Relaxed point defects in Ag2CrO4 (Fddd)

Each is one defect in a periodic cell, named by the atoms that it adds and removes. Nearby atoms may have rearranged, and its site needn't be the most stable one. Unless it was free, the lattice is the bulk crystal's, which may come from another functional.

One O vacancy (Ag16Cr8O31, charge +2), relaxed in r2SCAN:
55
Lattice="0 0 -9.896 -6.4151 6.0778 -4.948 6.4151 6.0778 -4.948" pbc="T T T"
Ag -0.732 10.496 -17.6
O 1.531 9.58 -16.879
Ag 4.205 7.719 -15.151
Ag -2.384 7.749 -15.118
O -4.586 6.814 -14.743
Ag -0.744 10.867 -14.66
O -0.247 8.725 -14.634
O 1.049 6.429 -14.148
Cr 0.382 7.737 -13.487
Ag -0.753 4.472 -12.585
O 1.423 8.491 -12.472
O 3.338 5.38 -12.308
O 0.159 11.408 -12.305
O -2.809 5.253 -12.215
Ag 4.097 7.464 -12.15
O 1.275 3.612 -12.061
Ag -1.978 7.282 -12.135
O -1.612 9.38 -11.991
Cr 2.324 4.612 -11.226
Cr -0.793 10.611 -11.198
Cr -3.888 4.519 -11.11
O -4.822 5.646 -10.367
O 1.392 5.702 -10.41
Ag 0.851 7.824 -10.21
O 3.245 3.761 -10.134
O 0.173 9.988 -9.996
O -3.045 3.681 -9.941
O 4.869 6.804 -9.85
O -1.442 6.791 -9.761
Ag -0.697 4.722 -9.507
O -3.308 8.721 -9.475
O -0.068 2.632 -9.423
O 3.006 8.697 -9.432
Cr 0.879 1.515 -8.657
Cr -2.394 7.625 -8.659
Cr 3.943 7.552 -8.684
O -0.11 0.427 -7.896
O 2.935 6.471 -7.921
O -3.398 6.596 -7.834
Ag 2.489 4.342 -7.728
Ag -3.945 4.424 -7.681
O -1.395 8.394 -7.565
O 1.872 2.24 -7.53
O 0.113 5.36 -7.2
Ag 0.855 7.463 -7.141
O -1.859 3.523 -6.958
Cr -0.854 4.544 -6.117
O 4.52 5.569 -5.576
Ag 0.934 1.655 -5.259
O -1.803 5.602 -5.24
O 0.111 3.689 -5.072
Ag 2.459 4.778 -4.718
Ag -3.979 4.715 -4.623
O -1.455 2.171 -2.621
Ag 0.857 1.405 -2.252

One Ag vacancy (Ag15Cr8O32, charge -1), relaxed in r2SCAN:
55
Lattice="0 0 -9.896 -6.4151 6.0778 -4.948 6.4151 6.0778 -4.948" pbc="T T T"
Ag -0.796 10.613 -17.609
O 1.519 9.659 -17.119
Ag 4.03 7.473 -15.124
Ag -2.427 7.723 -15.126
O 1.748 6.638 -14.572
O -4.648 6.669 -14.592
O -0.13 8.544 -14.581
Ag -0.693 10.684 -14.588
Cr 0.81 7.595 -13.598
Ag -0.785 4.535 -12.675
O -0.164 6.67 -12.62
O 1.793 8.528 -12.639
O 1.486 3.638 -12.093
O -3.032 5.511 -12.051
O 3.335 5.553 -12.134
Ag -2.462 7.599 -12.062
O -1.747 9.655 -12.146
O 0.11 11.561 -12.092
Ag 4.077 7.602 -12.047
Cr -3.94 4.462 -11.129
Cr 2.419 4.609 -11.131
Cr -0.826 10.587 -11.135
O -2.902 3.479 -10.282
Ag 0.806 7.593 -10.183
O 0.162 9.674 -10.158
O 3.419 3.726 -10.138
O 1.424 5.506 -10.148
O -4.885 5.24 -10.045
O 4.821 6.573 -9.695
O -3.191 8.625 -9.706
O -0.158 2.445 -9.646
Ag -0.812 4.542 -9.586
O -1.431 6.643 -9.588
O 3.043 8.54 -9.596
Cr 0.801 1.514 -8.658
Cr -2.4 7.63 -8.671
Cr 4.012 7.56 -8.668
O -3.478 6.743 -7.771
O -0.156 0.546 -7.719
O 1.759 2.477 -7.715
Ag -4.028 4.588 -7.734
Ag 2.374 4.576 -7.716
O 3.064 6.669 -7.621
O -1.45 8.512 -7.617
O 0.083 5.542 -7.21
O -1.788 3.619 -7.094
Ag 0.809 7.598 -7.145
Cr -0.876 4.661 -6.168
O -1.923 5.638 -5.325
O 4.592 5.391 -5.194
O 0.063 3.89 -5.072
Ag 2.291 4.493 -4.693
Ag -4.022 4.561 -4.646
O -1.339 2.378 -2.816
Ag 0.805 1.52 -2.196

One interstitial O atom (Ag16Cr8O33, charge -2), loosely relaxed in r2SCAN:
57
Lattice="0 0 -9.896 -6.4151 6.0778 -4.948 6.4151 6.0778 -4.948" pbc="T T T"
Ag -0.769 10.384 -17.542
O 1.454 9.753 -17.038
Ag -2.572 7.806 -15.196
Ag 4.031 7.561 -15.071
O 1.746 6.698 -14.664
O -0.14 8.596 -14.747
Ag -1.085 10.586 -14.602
O -4.727 6.588 -14.548
Cr 0.796 7.694 -13.72
O 1.748 8.676 -12.791
O -0.199 6.835 -12.71
Ag -0.818 4.661 -12.56
O -3 5.439 -12.255
Ag -2.441 7.647 -12.239
O -1.683 9.735 -12.162
O 1.179 3.693 -12.056
O 2.89 5.88 -12.137
O 0.222 11.608 -12.094
Ag 3.957 7.699 -11.986
O 3.724 3.534 -11.897
Cr 2.446 4.497 -11.274
Cr -3.947 4.601 -11.165
Cr -0.729 10.616 -11.155
Ag 0.889 7.512 -10.252
O 0.259 9.618 -10.26
O -3.016 3.631 -10.189
O -4.855 5.605 -10.216
O 1.412 5.457 -10.122
O -1.8 6.367 -9.941
O 3.064 3.745 -9.669
O -3.21 8.604 -9.681
Ag -0.662 4.523 -9.598
O 3.208 8.574 -9.594
O 5.129 6.687 -9.546
O -0.221 2.392 -9.442
Cr -2.314 7.479 -8.837
Cr 4.126 7.606 -8.591
Cr 0.715 1.353 -8.545
O -0.936 8.098 -8.184
Ag 2.076 4.521 -7.896
Ag -3.974 4.662 -7.775
O -0.291 0.367 -7.684
O 3.146 6.648 -7.662
O -3.253 6.734 -7.674
O 1.652 2.191 -7.459
Ag 1.052 7.54 -7.188
O -1.766 3.678 -7.067
O 0.263 5.425 -7.016
Cr -0.831 4.622 -6.066
O -1.785 5.711 -5.264
O 4.731 5.432 -5.189
Ag 0.887 1.643 -5.129
O 0.008 3.698 -4.97
Ag -3.963 4.542 -4.679
Ag 2.487 4.603 -4.486
O -1.374 2.432 -2.607
Ag 0.902 1.541 -2.109

One interstitial O atom (Ag16Cr8O33, charge -1, atomic moments summing to 0.9 μB), loosely relaxed in r2SCAN:
57
Lattice="0 0 -9.896 -6.4151 6.0778 -4.948 6.4151 6.0778 -4.948" pbc="T T T"
Ag -0.714 10.37 -17.593
O 1.48 9.758 -17.048
O -2.62 9.642 -16.752
Ag -2.526 7.798 -15.172
Ag 4.005 7.547 -15.126
O -0.198 8.563 -14.693
O 1.733 6.698 -14.629
Ag -0.94 10.617 -14.575
O -4.638 6.636 -14.527
Cr 0.783 7.686 -13.678
O 1.748 8.687 -12.788
Ag -0.814 4.647 -12.603
O -0.161 6.813 -12.635
O -2.99 5.469 -12.237
Ag -2.445 7.644 -12.166
O -1.689 9.706 -12.172
O 1.218 3.721 -12.064
O 0.197 11.604 -12.088
O 2.842 5.918 -12.045
Ag 3.977 7.715 -12.012
Cr 2.475 4.493 -11.278
Cr -3.939 4.61 -11.163
Cr -0.754 10.605 -11.159
O 0.24 9.626 -10.25
O -3.015 3.627 -10.19
O -4.862 5.592 -10.204
Ag 0.875 7.514 -10.234
O 1.414 5.441 -10.031
O -1.784 6.385 -9.903
O 3.039 3.738 -9.669
Ag -0.759 4.472 -9.652
O 5.075 6.671 -9.591
O -3.206 8.614 -9.637
O 3.185 8.581 -9.626
O -0.209 2.357 -9.52
Cr -2.318 7.483 -8.794
Cr 0.727 1.367 -8.572
Cr 4.098 7.608 -8.624
Ag 1.912 4.479 -8.106
O -0.952 8.102 -8.111
O -0.273 0.351 -7.75
Ag -3.979 4.668 -7.749
O 3.11 6.679 -7.685
O -3.284 6.744 -7.65
O 1.59 2.25 -7.447
O -1.709 3.678 -7.102
Ag 1.047 7.555 -7.145
O 0.337 5.418 -7.001
Cr -0.783 4.604 -6.079
O -1.743 5.69 -5.293
Ag 0.897 1.626 -5.158
O 4.694 5.417 -5.198
O 0.031 3.678 -4.971
Ag -3.957 4.559 -4.682
Ag 2.475 4.608 -4.51
O -1.38 2.431 -2.653
Ag 0.864 1.55 -2.149

O in place of one Ag atom (Ag15Cr8O33, charge -1), loosely relaxed in r2SCAN:
56
Lattice="0 0 -9.896 -6.4151 6.0778 -4.948 6.4151 6.0778 -4.948" pbc="T T T"
Ag -0.866 10.784 -17.637
O 1.544 9.978 -17.217
Ag -2.429 7.417 -15.098
Ag 4.01 7.494 -15.096
O -0.08 8.319 -14.657
Ag -0.818 10.466 -14.629
O -4.577 6.51 -14.466
O 1.853 6.465 -14.378
Cr 0.891 7.524 -13.555
O 1.865 8.587 -12.749
Ag -0.901 4.608 -12.573
O -0.076 6.72 -12.46
O 1.484 3.787 -12.314
O -1.68 9.89 -12.331
Ag -2.437 7.827 -12.135
O 3.387 5.649 -11.893
Ag 4.197 7.75 -11.881
O 0.241 11.741 -11.927
O -3.019 5.783 -11.738
Cr 2.423 4.523 -11.16
Cr -0.751 10.665 -11.18
Cr -3.992 4.637 -11.052
O 3.402 3.438 -10.382
O -3.023 3.526 -10.284
O 0.168 9.569 -10.345
Ag 0.777 7.421 -10.18
O -5.038 5.268 -9.953
O 1.437 5.257 -10.032
O -0.083 2.309 -9.882
O -3.082 8.441 -9.835
O 2.997 8.324 -9.741
Ag -0.835 4.369 -9.618
O -1.292 6.501 -9.351
O 4.795 6.381 -9.219
Cr 0.834 1.504 -8.757
Cr -2.293 7.614 -8.645
Cr 3.866 7.536 -8.543
O 1.774 2.57 -7.907
O -1.362 8.662 -7.751
O -0.186 0.697 -7.729
Ag -4.083 4.704 -7.699
Ag 2.271 4.665 -7.7
O -3.377 6.865 -7.629
O 2.794 6.784 -7.491
O -1.823 3.87 -7.254
Ag 0.773 7.897 -7.063
O 0.096 5.768 -6.9
Cr -0.846 4.665 -6.173
O 0.356 3.551 -5.558
O 4.661 5.372 -5.155
O -0.244 2.377 -5.077
O -1.757 5.292 -4.921
Ag -4.086 4.376 -4.655
Ag 2.479 4.369 -4.652
Ag 0.717 1.605 -3.072
O -1.649 2.507 -2.691

O in place of one Ag atom (Ag15Cr8O33, charge -3), loosely relaxed in r2SCAN:
56
Lattice="0 0 -9.896 -6.4151 6.0778 -4.948 6.4151 6.0778 -4.948" pbc="T T T"
Ag -0.719 10.589 -17.618
O 1.579 9.658 -17.087
Ag 3.997 7.533 -15.081
Ag -2.376 7.688 -15.082
O -4.606 6.697 -14.764
Ag -0.684 10.758 -14.593
O 1.741 6.621 -14.509
O -0.104 8.564 -14.528
Cr 0.813 7.595 -13.539
Ag -0.818 4.512 -12.592
O -0.18 6.679 -12.574
O 1.806 8.515 -12.579
O 3.351 5.489 -12.204
O -1.751 9.697 -12.202
O 1.448 3.593 -12.054
O 0.168 11.573 -12.073
O -2.966 5.53 -11.973
Ag -2.59 7.665 -11.965
Ag 4.27 7.497 -11.936
Cr 2.448 4.556 -11.16
Cr -0.843 10.633 -11.167
Cr -3.916 4.476 -11.071
O 3.491 3.676 -10.208
Ag 0.819 7.6 -10.198
O -2.913 3.541 -10.105
O -4.907 5.266 -10.055
O 1.516 5.481 -10.139
O 0.074 9.708 -10.127
O -0.196 2.441 -9.764
Ag -0.749 4.533 -9.558
O 4.587 6.535 -9.626
O -1.256 6.649 -9.571
O -2.987 8.669 -9.634
O 2.869 8.558 -9.55
Cr 0.815 1.51 -8.836
Cr -2.224 7.624 -8.625
Cr 3.826 7.566 -8.607
O -0.097 0.493 -7.902
O 1.761 2.487 -7.893
O -3.347 6.735 -7.79
Ag -3.992 4.595 -7.659
Ag 2.316 4.574 -7.709
O 2.907 6.675 -7.522
O -1.313 8.492 -7.516
O 0.03 5.511 -7.193
O -1.836 3.564 -6.982
Ag 0.805 7.586 -7.018
Cr -0.901 4.643 -6.11
O 0.764 1.486 -5.253
O 4.54 5.464 -5.29
O -1.93 5.6 -5.203
O 0.072 3.9 -5.039
Ag 2.292 4.44 -4.693
Ag -4.081 4.592 -4.616
Ag 0.812 1.535 -3.236
O -1.468 2.358 -2.8

O in place of one Ag atom (Ag15Cr8O33, charge -2, atomic moments summing to 0.8 μB), relaxed in r2SCAN:
56
Lattice="0 0 -9.896 -6.4151 6.0778 -4.948 6.4151 6.0778 -4.948" pbc="T T T"
Ag -0.75 10.554 -17.61
O 1.575 9.652 -17.054
Ag 4.042 7.537 -15.054
Ag -2.406 7.754 -15.135
O -4.577 6.723 -14.708
O -0.105 8.533 -14.556
Ag -0.71 10.712 -14.562
O 1.795 6.662 -14.547
Cr 0.827 7.58 -13.573
O -0.165 6.613 -12.652
O 1.786 8.509 -12.582
Ag -0.787 4.463 -12.547
O 3.303 5.448 -12.234
O -1.634 9.737 -12.221
Ag -2.438 7.688 -12.067
O 1.518 3.446 -11.983
O -3.092 5.61 -11.985
O 0.181 11.694 -11.962
Ag 4.308 7.409 -11.912
Cr 2.428 4.53 -11.152
Cr -3.94 4.51 -11.072
Cr -0.8 10.671 -11.125
O -2.855 3.574 -10.222
O 1.43 5.48 -10.229
Ag 0.838 7.62 -10.235
O 3.478 3.762 -10.112
O 0.131 9.735 -10.111
O -4.934 5.214 -9.983
O -3.016 8.668 -9.689
O -0.21 2.409 -9.623
Ag -0.736 4.537 -9.56
O 4.596 6.517 -9.579
O -1.256 6.68 -9.644
O 2.881 8.555 -9.527
Cr 0.85 1.49 -8.74
Cr -2.256 7.61 -8.696
Cr 3.818 7.555 -8.581
O -3.358 6.663 -7.911
O -0.002 0.424 -7.802
O 1.799 2.478 -7.814
Ag -3.994 4.55 -7.653
Ag 2.351 4.552 -7.697
O 2.875 6.655 -7.523
O -1.375 8.461 -7.545
O 0.014 5.475 -7.26
Ag 0.77 7.572 -7.064
O -1.742 3.462 -6.921
Cr -0.912 4.662 -6.137
O -2.038 5.66 -5.439
O 0.57 1.752 -5.293
O 4.53 5.429 -5.24
O 0.044 4.127 -4.923
Ag 2.306 4.461 -4.708
Ag -4.056 4.599 -4.626
Ag 0.775 1.433 -3.252
O -1.504 2.347 -2.747

O in place of one Cr atom (Ag16Cr7O33, charge +2, atomic moments summing to 1.9 μB), loosely relaxed in r2SCAN:
56
Lattice="0 0 -9.896 -6.4151 6.0778 -4.948 6.4151 6.0778 -4.948" pbc="T T T"
Ag -0.916 10.65 -17.606
O 1.301 9.66 -16.998
O -4.245 6.824 -15.348
Ag 3.756 7.471 -15.143
Ag -2.407 7.71 -15.112
O 1.607 6.707 -14.646
O -0.355 8.584 -14.526
Ag -0.712 10.755 -14.534
Cr 0.635 7.595 -13.618
Ag -0.754 4.453 -12.695
O -0.311 6.599 -12.688
O 1.618 8.489 -12.61
O -3.113 5.38 -12.394
Ag -2.411 7.465 -12.057
Ag 3.751 7.695 -12.055
O 0.088 11.585 -12.144
O 3.296 5.372 -12.028
O -1.588 9.511 -11.987
O 1.414 3.419 -11.879
Cr -4.048 4.57 -11.266
Cr -0.741 10.583 -11.068
Cr 2.333 4.487 -11.001
O -4.926 5.648 -10.367
O -3.048 3.687 -10.255
O 1.289 5.478 -10.186
Ag 0.919 7.662 -10.133
O 0.363 9.818 -10.089
O 3.297 3.665 -9.901
O -1.338 6.787 -9.808
O 5.145 6.807 -9.785
Ag -0.919 4.541 -9.606
O -0.646 2.231 -9.528
O -3.29 8.663 -9.45
O 3.238 8.706 -9.444
O 0.111 1.5 -8.658
Cr -2.308 7.593 -8.69
Cr 4.196 7.601 -8.668
O -3.223 6.484 -7.926
O -0.633 0.793 -7.755
Ag -4.103 4.517 -7.817
O 3.23 6.53 -7.846
Ag 2.528 4.394 -7.597
O -1.36 8.417 -7.578
O 0.348 5.354 -7.279
Ag 0.882 7.508 -7.197
O 2.163 2.387 -7.096
O -1.806 3.747 -7.145
Cr -0.745 4.629 -6.246
Ag 0.791 1.633 -5.65
O -1.574 5.74 -5.339
O 0.086 3.648 -5.177
O 4.631 5.369 -5.178
Ag -3.907 4.801 -4.806
Ag 2.306 4.591 -4.56
O -1.191 2.287 -2.627
Ag 0.713 1.404 -1.78

O in place of one Cr atom (Ag16Cr7O33, charge -2, atomic moments summing to 1.8 μB), loosely relaxed in r2SCAN:
56
Lattice="0 0 -9.896 -6.4151 6.0778 -4.948 6.4151 6.0778 -4.948" pbc="T T T"
Ag -0.752 10.764 -17.737
O 1.29 9.767 -17.133
Ag 4.064 7.484 -15.168
Ag -2.291 7.643 -15.109
O -4.134 6.527 -14.987
O -0.122 8.523 -14.608
O 1.812 6.651 -14.519
Ag -0.773 10.654 -14.532
Cr 0.852 7.63 -13.589
O 1.828 8.603 -12.674
Ag -0.714 4.552 -12.51
O -0.105 6.746 -12.549
O -1.932 9.673 -12.282
O 1.587 3.747 -12.208
O 3.518 5.618 -12.168
Ag -2.47 7.498 -12.215
Ag 4.086 7.775 -12.228
O 0.007 11.523 -12.111
O -3.017 5.383 -12.025
Cr 2.543 4.666 -11.21
Cr -0.957 10.523 -11.216
Cr -4.097 4.494 -11.128
O -0.008 9.543 -10.281
O -0.497 2.53 -10.157
O -3.261 3.442 -10.2
O 3.486 3.709 -10.24
O 1.577 5.536 -10.182
Ag 0.717 7.516 -10.178
O -4.988 5.429 -10.081
O -3.13 8.588 -9.862
Ag -0.862 4.479 -9.666
O 4.827 6.617 -9.73
O 2.894 8.508 -9.662
O -1.452 6.518 -9.451
Cr -2.437 7.637 -8.702
Cr 3.951 7.599 -8.731
O 0.798 1.48 -8.12
Ag 2.307 4.451 -7.854
O -3.665 6.906 -7.867
O -1.517 8.542 -7.658
Ag -4.107 4.727 -7.577
O 3.088 6.706 -7.623
O 1.676 2.184 -7.36
O -0.126 0.828 -7.338
Ag 0.796 7.621 -7.18
O -1.829 3.838 -7.083
O 0.328 5.482 -7.143
Cr -0.685 4.598 -6.138
O 0.216 3.544 -5.231
O 4.516 5.322 -5.218
O -1.445 5.565 -5.062
Ag 0.812 1.455 -5.032
Ag -4.013 4.518 -4.757
Ag 2.326 4.496 -4.656
O -1.428 2.498 -2.992
Ag 0.989 1.577 -1.373

O in place of one Cr atom (Ag16Cr7O33, charge +1, atomic moments summing to 0.9 μB), loosely relaxed in r2SCAN:
56
Lattice="0 0 -9.896 -6.4151 6.0778 -4.948 6.4151 6.0778 -4.948" pbc="T T T"
Ag -0.921 10.645 -17.62
O 1.311 9.62 -17.009
O -4.203 6.721 -15.224
Ag 3.747 7.466 -15.134
Ag -2.411 7.756 -15.142
O 1.584 6.706 -14.646
O -0.358 8.585 -14.553
Ag -0.71 10.752 -14.584
Cr 0.612 7.597 -13.628
Ag -0.716 4.439 -12.669
O -0.341 6.605 -12.691
O 1.58 8.496 -12.617
O -3.097 5.333 -12.421
O 0.079 11.566 -12.169
O 3.257 5.422 -12.054
Ag -2.403 7.433 -12.101
Ag 3.735 7.719 -12.074
O -1.559 9.481 -11.996
O 1.43 3.457 -11.838
Cr -4.052 4.549 -11.283
Cr -0.711 10.567 -11.088
Cr 2.322 4.558 -10.991
O -4.941 5.646 -10.424
O -3.084 3.701 -10.231
O 1.265 5.551 -10.193
Ag 0.886 7.691 -10.128
O 0.423 9.832 -10.1
O 3.306 3.778 -9.876
O -1.433 6.84 -9.823
O 5.2 6.81 -9.76
Ag -0.918 4.566 -9.602
O -0.637 2.22 -9.532
O 3.252 8.663 -9.487
O -3.388 8.679 -9.374
O 0.124 1.481 -8.66
Cr -2.376 7.604 -8.667
Cr 4.217 7.591 -8.663
O -3.271 6.474 -7.899
Ag -4.099 4.495 -7.835
O 3.255 6.516 -7.843
O -0.63 0.787 -7.734
Ag 2.557 4.388 -7.584
O -1.406 8.412 -7.562
O 0.396 5.348 -7.259
O -1.784 3.76 -7.163
Ag 0.881 7.491 -7.218
O 2.218 2.394 -7.072
Cr -0.723 4.621 -6.246
Ag 0.776 1.633 -5.718
O -1.556 5.714 -5.331
O 0.08 3.631 -5.169
O 4.657 5.342 -5.196
Ag -3.858 4.726 -4.798
Ag 2.321 4.625 -4.562
O -1.224 2.3 -2.615
Ag 0.757 1.399 -1.715

O in place of one Cr atom (Ag16Cr7O33, charge -1, atomic moments summing to 0.9 μB), loosely relaxed in r2SCAN:
56
Lattice="0 0 -9.896 -6.4151 6.0778 -4.948 6.4151 6.0778 -4.948" pbc="T T T"
Ag -0.786 10.782 -17.692
O 1.211 9.815 -17.186
Ag 3.904 7.469 -15.144
Ag -2.231 7.613 -15.121
O -4.072 6.555 -15.008
O -0.106 8.522 -14.581
O 1.807 6.607 -14.517
Ag -0.782 10.668 -14.471
Cr 0.868 7.612 -13.58
O 1.874 8.572 -12.675
Ag -0.701 4.612 -12.555
O -0.091 6.749 -12.529
Ag 4.11 7.783 -12.256
Ag -2.496 7.509 -12.189
O -2.004 9.684 -12.223
O 1.604 3.719 -12.114
O -3.085 5.419 -12.065
O 3.567 5.595 -12.096
O 0.015 11.473 -12.064
Cr -4.16 4.516 -11.182
Cr -0.98 10.503 -11.172
Ag 0.869 1.547 -11.088
Cr 2.581 4.629 -11.146
O -3.328 3.425 -10.291
O -0.068 9.474 -10.265
O 3.515 3.646 -10.184
Ag 0.782 7.499 -10.194
O -5.028 5.438 -10.106
O 1.642 5.527 -10.124
O -0.71 2.442 -10.018
O -3.183 8.521 -9.821
Ag -0.925 4.443 -9.695
O 4.896 6.669 -9.669
O 2.944 8.539 -9.701
O -1.401 6.507 -9.531
Cr -2.394 7.575 -8.715
Cr 3.986 7.666 -8.718
O 0.804 1.537 -8.244
O -3.53 6.765 -7.86
Ag 2.331 4.518 -7.769
Ag -4.147 4.675 -7.661
O -1.483 8.5 -7.669
O 3.098 6.786 -7.608
O -0.159 0.883 -7.478
O 1.701 2.232 -7.467
O 0.354 5.5 -7.178
Ag 0.799 7.649 -7.23
O -1.79 3.853 -7.107
Cr -0.66 4.63 -6.172
O 0.231 3.583 -5.257
Ag 0.811 1.476 -5.198
O 4.528 5.336 -5.169
O -1.424 5.616 -5.092
Ag -3.954 4.537 -4.806
Ag 2.347 4.444 -4.564
O -1.427 2.593 -2.971

O in place of one Cr atom (Ag16Cr7O33, charge -3, atomic moments summing to 0.9 μB), loosely relaxed in r2SCAN:
56
Lattice="0 0 -9.896 -6.4151 6.0778 -4.948 6.4151 6.0778 -4.948" pbc="T T T"
Ag -0.724 10.799 -17.779
O 1.305 9.736 -17.136
Ag 4.051 7.489 -15.191
Ag -2.276 7.635 -15.167
O -4.053 6.445 -14.991
O -0.121 8.518 -14.603
O 1.797 6.647 -14.492
Ag -0.787 10.635 -14.545
Cr 0.841 7.633 -13.564
O 1.822 8.599 -12.643
O -0.127 6.763 -12.527
Ag -0.712 4.514 -12.421
Ag -2.515 7.465 -12.31
Ag 4.106 7.793 -12.311
O -1.915 9.663 -12.297
O 1.555 3.736 -12.165
O 3.492 5.606 -12.191
O 0.017 11.521 -12.112
O -2.986 5.325 -11.951
Cr 2.536 4.664 -11.207
Cr -0.959 10.523 -11.228
Ag 0.923 1.541 -11.084
Cr -4.122 4.467 -11.094
O -0.02 9.559 -10.266
O 3.485 3.707 -10.238
O 1.594 5.557 -10.175
Ag 0.733 7.54 -10.184
O -0.609 2.654 -10.134
O -3.349 3.424 -10.113
O -5.035 5.435 -10.094
O -3.165 8.602 -9.89
O 4.847 6.6 -9.771
Ag -0.908 4.578 -9.615
O 2.887 8.453 -9.647
O -1.398 6.613 -9.464
Cr 3.967 7.546 -8.743
Cr -2.429 7.694 -8.719
O 0.791 1.483 -8.249
Ag 2.274 4.413 -7.889
O -3.598 6.895 -7.892
O -1.54 8.63 -7.667
O 3.12 6.631 -7.638
O 1.69 2.193 -7.463
Ag -4.106 4.747 -7.526
O -0.15 0.828 -7.427
Ag 0.799 7.621 -7.183
O 0.319 5.511 -7.12
O -1.85 3.876 -6.978
Cr -0.655 4.617 -6.085
O 4.496 5.333 -5.252
Ag 0.823 1.451 -5.189
O 0.269 3.535 -5.234
O -1.353 5.566 -4.957
Ag -3.914 4.461 -4.741
Ag 2.338 4.512 -4.632
O -1.424 2.454 -3.005
